Relaxed structures: Pm-3m NbRh3(111) on Pbcn W2C(010)

2 cells of NbRh3(111) on 2 of W2C(010), with [10-1] along [001]; the film is strained by −0.5% and −4.8% in the plane and +1.8% along its normal. The learned potential PET-MAD placed the film on the substrate, for up to three pairs of terminations. DFT then relaxed up to 6 Å on each side of the interface, with the rest of the substrate held and the rest of the film rigid, and the same atoms of each slab alone.

The interface (16 C, 12 Nb, 36 Rh and 32 W atoms), relaxed in r2SCAN+rVV10:
96
Lattice="0 5.1941 0 -9.4096 0 0 0 0 38.4" pbc="T T F"
C -7.062 3.896 7.115
C -2.357 3.896 7.115
W -6.066 0.396 7.401
W -1.361 0.396 7.401
W -8.04 2.192 7.405
W -3.335 2.192 7.405
C -4.706 1.294 8.742
C -0.001 1.294 8.742
W -5.897 3.009 8.749
W -1.192 3.009 8.749
W -8.216 4.775 8.75
W -3.511 4.775 8.75
W -5.91 0.425 10.271
W -1.205 0.425 10.271
W -8.207 2.167 10.269
W -3.502 2.167 10.269
C -4.705 3.893 10.258
C 0 3.893 10.258
C -7.057 1.299 11.809
C -2.352 1.299 11.809
W -5.844 3.02 11.782
W -1.139 3.02 11.782
W -8.271 4.77 11.784
W -3.566 4.77 11.784
W -5.864 0.42 13.299
W -1.161 0.422 13.303
W -8.25 2.169 13.309
W -3.548 2.179 13.306
C -7.063 3.896 13.27
C -2.351 3.897 13.273
C -4.709 1.302 14.815
C -0.008 1.299 14.819
W -5.91 3.017 14.814
W -1.206 3.026 14.832
W -8.211 4.773 14.825
W -3.511 4.774 14.823
W -5.919 0.404 16.277
W -1.179 0.423 16.323
W -8.224 2.176 16.312
W -3.536 2.196 16.312
C -9.403 3.901 16.366
C -4.711 3.911 16.368
W -5.997 2.979 17.774
W -1.316 3.049 17.779
W -8.109 4.75 17.822
W -3.416 4.79 17.799
C -7.049 1.271 17.865
C -2.362 1.319 17.861
Rh -2.25 1.287 19.917
Rh -9.319 2.601 19.942
Rh -4.606 2.636 19.869
Rh -9.378 0.024 19.995
Rh -6.945 3.915 20.043
Rh -4.649 0.024 20.076
Nb -7.007 1.294 20.067
Nb -2.286 3.893 20.312
Nb -3.854 1.299 22.198
Nb -8.569 3.892 22.191
Rh -6.212 0.005 22.341
Rh -8.556 1.296 22.318
Rh -6.188 2.603 22.313
Rh -1.479 2.58 22.34
Rh -1.505 0.015 22.364
Rh -3.871 3.894 22.361
Rh -7.746 -0.001 24.57
Rh -3.043 0.008 24.586
Rh -5.385 1.298 24.565
Nb -0.674 1.3 24.631
Rh -7.739 2.598 24.559
Rh -3.034 2.597 24.575
Nb -5.399 3.89 24.614
Rh -0.679 3.897 24.574
Rh -9.284 0 26.825
Rh -4.579 0 26.825
Nb -6.931 1.299 26.825
Rh -2.226 1.299 26.825
Rh -9.284 2.597 26.825
Rh -4.579 2.597 26.825
Rh -6.931 3.896 26.825
Nb -2.226 3.896 26.825
Rh -6.119 0.003 29.07
Rh -8.469 1.299 29.064
Rh -6.119 2.594 29.068
Rh -1.415 2.6 29.07
Rh -3.764 3.896 29.064
Rh -1.414 5.191 29.068
Nb -3.764 1.3 29.179
Nb -8.469 3.897 29.179
Nb -0.603 1.297 31.231
Nb -5.308 3.894 31.231
Rh -2.956 0.009 31.317
Rh -5.287 1.298 31.325
Rh -7.661 2.606 31.317
Rh -2.956 2.588 31.319
Rh -0.583 3.895 31.325
Rh -7.661 5.185 31.319

The strained slab of Pm-3m NbRh3(111) alone (12 Nb and 36 Rh atoms), relaxed in r2SCAN+rVV10:
48
Lattice="0 5.1941 0 -9.4096 0 0 0 0 25.6" pbc="T T F"
Rh -9.387 0.018 7.182
Rh -4.681 0.021 7.181
Rh -2.349 1.318 7.154
Rh -9.386 2.618 7.181
Rh -4.682 2.615 7.182
Rh -7.053 3.915 7.154
Nb -7.025 1.318 7.292
Nb -2.321 3.915 7.291
Nb -3.874 1.318 9.283
Nb -8.579 3.915 9.282
Rh -6.224 0.018 9.435
Rh -1.519 0.02 9.435
Rh -8.575 1.318 9.449
Rh -6.224 2.617 9.435
Rh -1.519 2.615 9.435
Rh -3.87 3.915 9.449
Rh -7.763 0.015 11.669
Rh -3.058 0.024 11.67
Rh -5.403 1.318 11.667
Nb -0.704 1.318 11.713
Rh -7.763 2.621 11.67
Rh -3.058 2.612 11.669
Nb -5.409 3.915 11.713
Rh -0.698 3.915 11.667
Rh -9.307 0.019 13.922
Rh -4.603 0.019 13.922
Nb -6.955 1.318 13.922
Rh -2.25 1.318 13.922
Rh -9.307 2.616 13.922
Rh -4.603 2.616 13.922
Rh -6.955 3.915 13.922
Nb -2.25 3.915 13.922
Rh -6.143 0.022 16.166
Rh -1.438 0.015 16.165
Rh -8.493 1.318 16.16
Rh -6.143 2.613 16.165
Rh -1.439 2.619 16.166
Rh -3.788 3.915 16.16
Nb -3.788 1.319 16.276
Nb -8.493 3.916 16.276
Nb -0.627 1.317 18.328
Nb -5.332 3.913 18.328
Rh -7.685 0.01 18.415
Rh -2.98 0.029 18.414
Rh -5.311 1.317 18.422
Rh -7.685 2.626 18.414
Rh -2.98 2.607 18.415
Rh -0.607 3.914 18.422

The interface (16 C, 12 Nb, 36 Rh and 32 W atoms), relaxed in r2SCAN+rVV10:
96
Lattice="0 5.1941 0 -9.4096 0 0 0 0 38.4" pbc="T T F"
C -7.061 1.294 7.198
C -2.356 1.294 7.198
W -5.804 2.858 7.539
W -1.1 2.858 7.539
W -8.311 4.918 7.541
W -3.607 4.918 7.541
W -5.789 0.4 8.762
W -1.085 0.4 8.762
W -8.322 2.187 8.762
W -3.617 2.187 8.762
C -7.056 3.89 8.77
C -2.351 3.89 8.77
C -4.705 1.295 10.352
C 0 1.295 10.352
W -5.922 3.035 10.357
W -1.218 3.035 10.357
W -8.194 4.747 10.354
W -3.489 4.747 10.354
W -5.921 0.425 11.832
W -1.216 0.425 11.832
W -8.195 2.166 11.832
W -3.49 2.166 11.832
C -4.705 3.893 11.828
C 0 3.893 11.828
C -7.054 1.298 13.383
C -2.353 1.3 13.382
W -5.838 3.032 13.392
W -1.133 3.03 13.385
W -8.273 4.761 13.396
W -3.572 4.761 13.381
W -5.826 0.435 14.842
W -1.108 0.431 14.818
W -8.277 2.162 14.841
W -3.598 2.172 14.816
C -7.056 3.9 14.894
C -2.355 3.899 14.868
C -4.701 1.317 16.432
C -0.001 1.291 16.413
W -1.22 3.042 16.425
W -3.485 4.768 16.43
W -5.928 3.051 16.465
W -8.181 4.743 16.472
W -1.292 0.36 17.717
W -8.127 2.214 17.727
W -3.402 2.27 17.718
W -5.976 0.378 17.762
C -4.641 3.936 18.085
C -0.09 3.86 18.078
Rh -7.098 3.875 19.817
Rh -0.032 2.574 19.907
Rh -2.406 3.853 19.921
Rh -2.414 1.246 19.989
Rh -7.097 1.296 19.977
Rh -4.703 5.137 19.962
Nb -4.799 2.574 20.073
Nb -9.404 5.135 20.093
Rh -3.946 1.239 22.245
Nb -1.609 2.548 22.156
Rh -8.628 3.838 22.226
Nb -6.277 5.127 22.186
Rh -8.655 1.261 22.258
Rh -6.309 2.537 22.261
Rh -3.922 3.841 22.266
Rh -1.588 5.145 22.261
Rh -5.481 1.245 24.485
Rh -0.775 1.248 24.499
Nb -7.832 2.546 24.536
Rh -3.118 2.541 24.487
Rh -5.476 3.846 24.493
Rh -0.765 3.845 24.491
Rh -7.829 5.142 24.489
Nb -3.123 5.139 24.541
Rh -7.02 1.246 26.747
Rh -2.315 1.246 26.747
Rh -9.373 2.544 26.747
Nb -4.668 2.544 26.747
Rh -7.02 3.843 26.747
Rh -2.315 3.843 26.747
Nb -9.373 5.141 26.747
Rh -4.668 5.141 26.747
Rh -8.56 1.242 28.991
Rh -3.856 1.249 28.992
Rh -6.206 2.544 28.986
Rh -8.561 3.846 28.992
Rh -3.856 3.839 28.991
Rh -1.501 5.141 28.986
Nb -1.501 2.545 29.102
Nb -6.206 5.143 29.102
Rh -5.398 1.237 31.241
Rh -0.693 1.255 31.24
Nb -7.75 2.543 31.153
Rh -3.024 2.543 31.247
Rh -0.693 3.834 31.241
Rh -5.397 3.852 31.24
Rh -7.729 5.141 31.247
Nb -3.045 5.14 31.153
